Relaxed surfaces of Ni4GeSi3 (P21/m)

Miller indices refer to the conventional cell with roughly a = 5.3 Å, b = 3.3 Å, c = 11.4 Å, beta = 90.2°. A slab's termination, or an adsorbate's site, needn't be the most stable one. Unless it was free, the lattice is the bulk crystal's, which may come from another functional.

A (012) slab with OH added as an adsorbate (12 Ge, 1 H, 48 Ni, 1 O and 36 Si atoms), relaxed in RPBE with the first 48 atoms held:
98
Lattice="10.5673 0 0 -0.0134 13.3371 0 0 0 21.8022" pbc="T T F"
Ge 4.377 12.414 5.659
Ge 9.661 12.414 5.659
Si 4.369 5.67 5.939
Si 9.653 5.67 5.939
Si 3.56 9.07 5.942
Si 8.844 9.07 5.942
Si 3.582 2.336 6.036
Si 8.866 2.336 6.036
Ni 0.024 10.371 6.627
Ni 5.307 10.371 6.627
Ni 2.691 7.064 6.666
Ni 7.975 7.064 6.666
Ni 2.651 0.365 6.761
Ni 7.935 0.365 6.761
Ni 5.272 3.679 6.776
Ni 10.556 3.679 6.776
Ni 2.664 11.024 6.837
Ni 7.948 11.024 6.837
Ni 5.196 7.72 6.864
Ni 10.479 7.72 6.864
Ni 5.233 1.031 7.019
Ni 10.517 1.031 7.019
Ni 2.743 4.323 6.957
Ni 8.027 4.323 6.957
Si 1.652 9.036 7.584
Si 6.935 9.036 7.584
Si 0.95 12.365 7.597
Si 6.234 12.365 7.597
Si 1.674 2.363 7.686
Si 6.958 2.363 7.686
Ge 0.995 5.739 7.674
Ge 6.279 5.739 7.674
Si 3.629 0.877 8.75
Si 8.913 0.877 8.75
Si 3.635 7.542 8.7
Si 8.919 7.542 8.7
Ge 4.263 10.883 8.661
Ge 9.547 10.883 8.661
Si 4.279 4.224 8.766
Si 9.563 4.224 8.766
Ni 0.061 8.869 9.444
Ni 5.345 8.869 9.444
Ni 0.021 2.232 9.506
Ni 5.304 2.232 9.506
Ni 2.555 12.271 9.491
Ni 7.839 12.271 9.491
Ni 2.654 5.616 9.577
Ni 7.937 5.616 9.577
Ni 7.904 9.45 9.733
Ni 2.617 9.45 9.728
Ni 2.713 2.796 9.812
Ni 8.001 2.798 9.814
Ni 5.252 12.839 9.79
Ni 10.527 12.832 9.801
Ni 5.206 6.196 9.86
Ni 10.493 6.199 9.858
Si 0.99 10.84 10.541
Si 6.28 10.849 10.516
Si 1.647 0.852 10.558
Si 6.939 0.855 10.558
Ge 1.008 4.187 10.644
Ge 6.295 4.184 10.647
Si 1.634 7.529 10.606
Si 6.924 7.517 10.59
Ge 9.548 9.336 11.641
Si 3.59 12.708 11.617
Si 8.873 12.692 11.629
Si 4.316 2.701 11.706
Si 9.606 2.696 11.711
Si 3.618 6.034 11.724
Si 8.904 6.027 11.721
Ge 4.289 9.336 11.652
Ni 0.047 0.691 12.29
Ni 5.331 0.699 12.279
Ni 2.526 10.739 12.334
Ni 0.073 7.347 12.432
Ni 5.364 7.353 12.434
Ni 7.783 10.738 12.391
Ni 2.63 1.364 12.543
Ni 7.917 1.363 12.548
Ni 2.606 4.047 12.468
Ni 7.893 4.04 12.473
Ni -0.004 11.387 12.53
Ni 5.292 11.395 12.485
Ni 2.583 8.006 12.637
Ni 7.862 7.99 12.622
Ni 5.246 4.697 12.677
Ni 10.535 4.695 12.679
Si 1.69 12.723 13.274
Si 6.966 12.731 13.265
Si 1.711 6.006 13.368
Si 6.994 6.002 13.354
Si 0.905 9.398 13.369
Si 6.218 9.375 13.448
Ge 0.892 2.649 13.649
Ge 6.175 2.651 13.641
O 5.838 9.521 15.072
H 5.489 8.72 15.495

A (012) slab with O2H added as an adsorbate (12 Ge, 1 H, 48 Ni, 2 O and 36 Si atoms), relaxed in RPBE with the first 48 atoms held:
99
Lattice="10.5673 0 0 -0.0134 13.3371 0 0 0 21.8022" pbc="T T F"
Ge 4.377 12.414 5.659
Ge 9.661 12.414 5.659
Si 4.369 5.67 5.939
Si 9.653 5.67 5.939
Si 3.56 9.07 5.942
Si 8.844 9.07 5.942
Si 3.582 2.336 6.036
Si 8.866 2.336 6.036
Ni 0.024 10.371 6.627
Ni 5.307 10.371 6.627
Ni 2.691 7.064 6.666
Ni 7.975 7.064 6.666
Ni 2.651 0.365 6.761
Ni 7.935 0.365 6.761
Ni 5.272 3.679 6.776
Ni 10.556 3.679 6.776
Ni 2.664 11.024 6.837
Ni 7.948 11.024 6.837
Ni 5.196 7.72 6.864
Ni 10.479 7.72 6.864
Ni 5.233 1.031 7.019
Ni 10.517 1.031 7.019
Ni 2.743 4.323 6.957
Ni 8.027 4.323 6.957
Si 1.652 9.036 7.584
Si 6.935 9.036 7.584
Si 0.95 12.365 7.597
Si 6.234 12.365 7.597
Si 1.674 2.363 7.686
Si 6.958 2.363 7.686
Ge 0.995 5.739 7.674
Ge 6.279 5.739 7.674
Si 3.629 0.877 8.75
Si 8.913 0.877 8.75
Si 3.635 7.542 8.7
Si 8.919 7.542 8.7
Ge 4.263 10.883 8.661
Ge 9.547 10.883 8.661
Si 4.279 4.224 8.766
Si 9.563 4.224 8.766
Ni 0.061 8.869 9.444
Ni 5.345 8.869 9.444
Ni 0.021 2.232 9.506
Ni 5.304 2.232 9.506
Ni 2.555 12.271 9.491
Ni 7.839 12.271 9.491
Ni 2.654 5.616 9.577
Ni 7.937 5.616 9.577
Ni 7.904 9.446 9.729
Ni 2.615 9.455 9.722
Ni 2.716 2.795 9.81
Ni 7.998 2.797 9.814
Ni 5.25 12.834 9.797
Ni 10.533 12.839 9.792
Ni 5.208 6.195 9.864
Ni 10.492 6.199 9.856
Si 0.99 10.849 10.541
Si 6.281 10.842 10.544
Si 1.651 0.853 10.561
Si 6.936 0.853 10.557
Ge 1.003 4.181 10.633
Ge 6.29 4.187 10.642
Si 1.636 7.529 10.588
Si 6.916 7.521 10.61
Ge 4.282 9.325 11.632
Ge 9.562 9.317 11.632
Si 3.597 12.698 11.623
Si 8.881 12.695 11.624
Si 4.32 2.697 11.711
Si 9.609 2.694 11.706
Si 3.602 6.029 11.744
Si 8.92 6.036 11.729
Ni 0.05 0.688 12.295
Ni 5.335 0.693 12.289
Ni 2.527 10.736 12.341
Ni 2.599 4.038 12.443
Ni 5.357 7.337 12.443
Ni 7.814 10.735 12.353
Ni 2.634 1.355 12.546
Ni 7.917 1.361 12.542
Ni 7.901 4.044 12.45
Ni 0.101 7.345 12.465
Ni -0.002 11.38 12.538
Ni 5.284 11.383 12.533
Ni 2.576 7.995 12.612
Ni 7.866 7.999 12.638
Ni 5.247 4.699 12.673
Ni 10.545 4.689 12.675
Si 0.901 9.383 13.348
Si 1.69 12.721 13.276
Si 6.973 12.727 13.273
Si 6.998 5.992 13.365
Si 6.185 9.386 13.374
Si 1.697 5.983 13.474
Ge 0.9 2.662 13.628
Ge 6.184 2.663 13.638
O 2.051 5.86 15.145
O 2.712 7.119 15.608
H 3.626 6.785 15.72

A (012) slab with H2O added as an adsorbate (16 Ge, 2 H, 64 Ni, 1 O and 48 Si atoms), relaxed in r2SCAN with the first 64 atoms held:
131
Lattice="10.3503 0 0 -0.0131 13.1242 0 0 0 24.5842" pbc="T T F"
Ge 4.29 12.19 5.681
Ge 9.465 12.19 5.681
Si 4.279 5.554 5.912
Si 9.454 5.554 5.912
Si 3.485 8.905 5.928
Si 8.661 8.905 5.928
Si 3.506 2.257 5.999
Si 8.681 2.257 5.999
Ni 2.638 6.932 6.647
Ni 7.813 6.932 6.647
Ni 0.014 10.188 6.644
Ni 5.189 10.188 6.644
Ni 5.159 3.594 6.74
Ni 10.334 3.594 6.74
Ni 2.607 0.335 6.772
Ni 7.782 0.335 6.772
Ni 2.692 4.223 6.936
Ni 7.867 4.223 6.936
Ni 5.088 7.572 6.855
Ni 10.263 7.572 6.855
Ni 2.622 10.823 6.857
Ni 7.797 10.823 6.857
Ni 5.123 0.991 7.025
Ni 10.298 0.991 7.025
Ge 0.974 5.615 7.612
Ge 6.149 5.615 7.612
Si 1.619 8.869 7.562
Si 6.794 8.869 7.562
Si 0.932 12.146 7.585
Si 6.107 12.146 7.585
Si 1.643 2.303 7.657
Si 6.819 2.303 7.657
Ge 4.183 10.674 8.65
Ge 9.358 10.674 8.65
Si 3.557 0.825 8.728
Si 8.732 0.825 8.728
Si 4.199 4.094 8.711
Si 9.375 4.094 8.711
Si 3.56 7.383 8.652
Si 8.735 7.383 8.652
Ni 0.066 8.687 9.4
Ni 5.241 8.687 9.4
Ni 0.039 2.145 9.485
Ni 5.214 2.145 9.485
Ni 2.586 5.465 9.482
Ni 7.761 5.465 9.482
Ni 2.501 12.034 9.464
Ni 7.676 12.034 9.464
Ni 2.555 9.266 9.69
Ni 7.73 9.266 9.69
Ni 2.64 2.714 9.771
Ni 7.816 2.714 9.771
Ni 5.114 6.044 9.778
Ni 10.289 6.044 9.778
Ni 5.15 12.597 9.77
Ni 10.325 12.597 9.77
Si 1.63 7.341 10.53
Si 6.805 7.341 10.53
Si 0.954 10.637 10.533
Si 6.129 10.637 10.533
Si 1.643 0.786 10.567
Si 6.818 0.786 10.567
Ge 0.963 4.086 10.597
Ge 6.138 4.086 10.597
Si 9.372 2.483 11.547
Ge 4.2 9.033 11.489
Ge 9.365 9.04 11.482
Si 3.522 12.335 11.52
Si 8.687 12.331 11.519
Si 4.204 2.489 11.558
Si 3.53 5.771 11.56
Si 8.704 5.781 11.555
Ni 0.007 0.515 12.313
Ni 5.19 0.526 12.315
Ni 0.042 7.085 12.287
Ni 5.227 7.075 12.304
Ni 2.522 10.405 12.317
Ni 7.694 10.406 12.324
Ni 2.602 3.851 12.444
Ni 7.779 3.861 12.397
Ni 2.661 1.086 12.621
Ni 7.835 1.084 12.62
Ni 2.577 7.657 12.604
Ni 7.755 7.653 12.604
Ni 5.125 10.974 12.603
Ni 10.296 10.975 12.599
Ni 5.103 4.435 12.685
Ni 10.263 4.432 12.689
Ge 0.943 2.429 13.42
Si 1.578 5.756 13.421
Si 0.96 9.025 13.38
Si 6.143 9.021 13.387
Si 1.601 12.292 13.364
Si 6.778 12.296 13.375
Ge 6.164 2.451 13.454
Si 6.773 5.745 13.46
Si 3.519 10.81 14.434
Si 8.695 10.811 14.443
Si 4.253 0.962 14.496
Si 9.402 0.961 14.518
Si 3.577 4.254 14.541
Si 8.715 4.254 14.536
Ge 4.209 7.497 14.475
Ge 9.371 7.492 14.475
Ni 2.545 2.284 15.147
Ni 2.475 8.886 15.146
Ni 0.044 12.123 15.078
Ni 5.215 12.119 15.079
Ni 7.722 2.293 15.245
Ni 7.649 8.888 15.16
Ni 0.078 5.548 15.285
Ni 5.255 5.543 15.28
Ni 2.561 12.784 15.313
Ni 7.726 12.777 15.334
Ni 2.523 6.193 15.413
Ni 0.009 9.517 15.353
Ni 5.18 9.517 15.353
Ni 5.161 2.926 15.47
Ni 10.318 2.915 15.456
Ni 7.702 6.182 15.461
Si 1.675 4.186 16.079
Si 1.667 10.856 16.097
Si 6.835 10.85 16.103
Si 6.873 4.206 16.209
Si 0.885 7.558 16.187
Si 6.059 7.564 16.218
Ge 0.896 0.936 16.407
Ge 6.05 0.928 16.433
H 3.374 4.267 17.791
O 2.428 4.037 17.88
H 2.399 3.097 18.135

A (012) slab (16 Ge, 64 Ni and 48 Si atoms), relaxed in r2SCAN with the first 64 atoms held:
128
Lattice="10.3503 0 0 -0.0131 13.1242 0 0 0 24.5842" pbc="T T F"
Ge 4.29 12.19 5.681
Ge 9.465 12.19 5.681
Si 4.279 5.554 5.912
Si 9.454 5.554 5.912
Si 3.485 8.905 5.928
Si 8.661 8.905 5.928
Si 3.506 2.257 5.999
Si 8.681 2.257 5.999
Ni 2.638 6.932 6.647
Ni 7.813 6.932 6.647
Ni 0.014 10.188 6.644
Ni 5.189 10.188 6.644
Ni 5.159 3.594 6.74
Ni 10.334 3.594 6.74
Ni 2.607 0.335 6.772
Ni 7.782 0.335 6.772
Ni 2.692 4.223 6.936
Ni 7.867 4.223 6.936
Ni 5.088 7.572 6.855
Ni 10.263 7.572 6.855
Ni 2.622 10.823 6.857
Ni 7.797 10.823 6.857
Ni 5.123 0.991 7.025
Ni 10.298 0.991 7.025
Ge 0.974 5.615 7.612
Ge 6.149 5.615 7.612
Si 1.619 8.869 7.562
Si 6.794 8.869 7.562
Si 0.932 12.146 7.585
Si 6.107 12.146 7.585
Si 1.643 2.303 7.657
Si 6.819 2.303 7.657
Ge 4.183 10.674 8.65
Ge 9.358 10.674 8.65
Si 3.557 0.825 8.728
Si 8.732 0.825 8.728
Si 4.199 4.094 8.711
Si 9.375 4.094 8.711
Si 3.56 7.383 8.652
Si 8.735 7.383 8.652
Ni 0.066 8.687 9.4
Ni 5.241 8.687 9.4
Ni 0.039 2.145 9.485
Ni 5.214 2.145 9.485
Ni 2.586 5.465 9.482
Ni 7.761 5.465 9.482
Ni 2.501 12.034 9.464
Ni 7.676 12.034 9.464
Ni 2.555 9.266 9.69
Ni 7.73 9.266 9.69
Ni 2.64 2.714 9.771
Ni 7.816 2.714 9.771
Ni 5.114 6.044 9.778
Ni 10.289 6.044 9.778
Ni 5.15 12.597 9.77
Ni 10.325 12.597 9.77
Si 1.63 7.341 10.53
Si 6.805 7.341 10.53
Si 0.954 10.637 10.533
Si 6.129 10.637 10.533
Si 1.643 0.786 10.567
Si 6.818 0.786 10.567
Ge 0.963 4.086 10.597
Ge 6.138 4.086 10.597
Ge 4.2 9.035 11.488
Ge 9.372 9.033 11.488
Si 3.519 12.333 11.52
Si 8.694 12.337 11.52
Si 4.205 2.484 11.553
Si 9.381 2.485 11.555
Si 3.533 5.783 11.557
Si 8.707 5.78 11.557
Ni 0.013 0.524 12.318
Ni 5.186 0.524 12.319
Ni 0.049 7.077 12.309
Ni 5.226 7.077 12.309
Ni 2.521 10.404 12.319
Ni 7.696 10.407 12.316
Ni 2.607 3.858 12.397
Ni 7.782 3.856 12.399
Ni 2.661 1.085 12.622
Ni 7.837 1.09 12.622
Ni 2.577 7.661 12.6
Ni 7.751 7.655 12.603
Ni 5.125 10.976 12.6
Ni 10.297 10.976 12.598
Ni 5.095 4.433 12.682
Ni 10.272 4.433 12.685
Ge 0.981 2.446 13.445
Ge 6.153 2.447 13.445
Si 1.603 5.743 13.44
Si 6.774 5.737 13.444
Si 0.959 9.025 13.381
Si 6.14 9.027 13.385
Si 1.603 12.293 13.366
Si 6.78 12.297 13.365
Si 3.52 10.817 14.434
Si 8.692 10.814 14.433
Si 4.232 0.971 14.507
Si 9.404 0.972 14.506
Si 3.54 4.248 14.527
Si 8.716 4.25 14.53
Ge 4.19 7.502 14.477
Ge 9.363 7.5 14.479
Ni 2.471 8.896 15.149
Ni 0.038 12.126 15.066
Ni 5.217 12.127 15.067
Ni 2.54 2.293 15.236
Ni 7.713 2.296 15.236
Ni 0.078 5.541 15.232
Ni 5.246 5.544 15.237
Ni 7.645 8.893 15.157
Ni 0.004 9.525 15.349
Ni 2.554 12.785 15.319
Ni 7.729 12.784 15.32
Ni 5.146 2.929 15.449
Ni 10.324 2.93 15.449
Ni 2.523 6.186 15.449
Ni 7.694 6.187 15.448
Ni 5.18 9.525 15.351
Si 1.658 10.861 16.095
Si 6.834 10.859 16.1
Si 1.678 4.211 16.175
Si 6.853 4.213 16.167
Si 0.882 7.568 16.182
Si 6.053 7.566 16.192
Ge 0.868 0.929 16.415
Ge 6.045 0.928 16.42

A (012) slab with NH3 added as an adsorbate (16 Ge, 3 H, 1 N, 64 Ni and 48 Si atoms), relaxed in r2SCAN with the first 64 atoms held:
132
Lattice="10.3503 0 0 -0.0131 13.1242 0 0 0 24.5842" pbc="T T F"
Ge 4.29 12.19 5.681
Ge 9.465 12.19 5.681
Si 4.279 5.554 5.912
Si 9.454 5.554 5.912
Si 3.485 8.905 5.928
Si 8.661 8.905 5.928
Si 3.506 2.257 5.999
Si 8.681 2.257 5.999
Ni 2.638 6.932 6.647
Ni 7.813 6.932 6.647
Ni 0.014 10.188 6.644
Ni 5.189 10.188 6.644
Ni 5.159 3.594 6.74
Ni 10.334 3.594 6.74
Ni 2.607 0.335 6.772
Ni 7.782 0.335 6.772
Ni 2.692 4.223 6.936
Ni 7.867 4.223 6.936
Ni 5.088 7.572 6.855
Ni 10.263 7.572 6.855
Ni 2.622 10.823 6.857
Ni 7.797 10.823 6.857
Ni 5.123 0.991 7.025
Ni 10.298 0.991 7.025
Ge 0.974 5.615 7.612
Ge 6.149 5.615 7.612
Si 1.619 8.869 7.562
Si 6.794 8.869 7.562
Si 0.932 12.146 7.585
Si 6.107 12.146 7.585
Si 1.643 2.303 7.657
Si 6.819 2.303 7.657
Ge 4.183 10.674 8.65
Ge 9.358 10.674 8.65
Si 3.557 0.825 8.728
Si 8.732 0.825 8.728
Si 4.199 4.094 8.711
Si 9.375 4.094 8.711
Si 3.56 7.383 8.652
Si 8.735 7.383 8.652
Ni 0.066 8.687 9.4
Ni 5.241 8.687 9.4
Ni 0.039 2.145 9.485
Ni 5.214 2.145 9.485
Ni 2.586 5.465 9.482
Ni 7.761 5.465 9.482
Ni 2.501 12.034 9.464
Ni 7.676 12.034 9.464
Ni 2.555 9.266 9.69
Ni 7.73 9.266 9.69
Ni 2.64 2.714 9.771
Ni 7.816 2.714 9.771
Ni 5.114 6.044 9.778
Ni 10.289 6.044 9.778
Ni 5.15 12.597 9.77
Ni 10.325 12.597 9.77
Si 1.63 7.341 10.53
Si 6.805 7.341 10.53
Si 0.954 10.637 10.533
Si 6.129 10.637 10.533
Si 1.643 0.786 10.567
Si 6.818 0.786 10.567
Ge 0.963 4.086 10.597
Ge 6.138 4.086 10.597
Si 9.372 2.49 11.545
Ge 4.194 9.037 11.494
Ge 9.364 9.032 11.482
Si 3.518 12.323 11.523
Si 8.686 12.332 11.52
Si 4.203 2.483 11.553
Si 3.532 5.78 11.557
Si 8.702 5.778 11.553
Ni 0.002 0.533 12.291
Ni 5.19 0.523 12.31
Ni 0.044 7.069 12.3
Ni 5.226 7.075 12.304
Ni 7.692 10.407 12.321
Ni 2.605 3.854 12.4
Ni 7.78 3.857 12.4
Ni 2.514 10.399 12.367
Ni 2.663 1.082 12.628
Ni 7.84 1.082 12.625
Ni 2.575 7.653 12.603
Ni 7.752 7.653 12.6
Ni 5.131 10.977 12.604
Ni 10.283 10.974 12.603
Ni 5.096 4.429 12.686
Ni 10.267 4.432 12.681
Si 1.574 12.31 13.337
Ge 0.971 2.444 13.44
Ge 6.162 2.444 13.445
Si 1.591 5.738 13.445
Si 6.774 5.74 13.446
Si 0.927 9.004 13.36
Si 6.143 9.023 13.391
Si 6.777 12.3 13.383
Si 8.695 10.819 14.445
Si 4.249 0.97 14.5
Si 9.414 0.956 14.511
Si 3.538 4.249 14.53
Si 8.719 4.244 14.535
Ge 4.206 7.494 14.473
Ge 9.371 7.49 14.486
Si 3.543 10.816 14.45
Ni 2.468 8.882 15.079
Ni 0.051 12.119 15.121
Ni 5.219 12.122 15.103
Ni 2.543 2.29 15.224
Ni 7.719 2.287 15.244
Ni 0.075 5.538 15.244
Ni 5.248 5.54 15.237
Ni 7.653 8.889 15.15
Ni -0.007 9.506 15.35
Ni 2.55 12.795 15.272
Ni 7.732 12.777 15.337
Ni 5.148 2.926 15.446
Ni 2.52 6.191 15.44
Ni 7.694 6.185 15.45
Ni 5.188 9.52 15.367
Ni 10.328 2.917 15.457
Si 1.657 10.82 16.015
Si 6.847 10.847 16.127
Si 1.682 4.211 16.17
Si 6.854 4.21 16.166
Si 0.895 7.584 16.216
Si 6.06 7.571 16.216
Ge 0.879 0.92 16.415
Ge 6.042 0.922 16.436
N 2.294 10.767 17.846
H 3.315 10.773 17.823
H 1.984 9.91 18.303
H 1.975 11.574 18.379
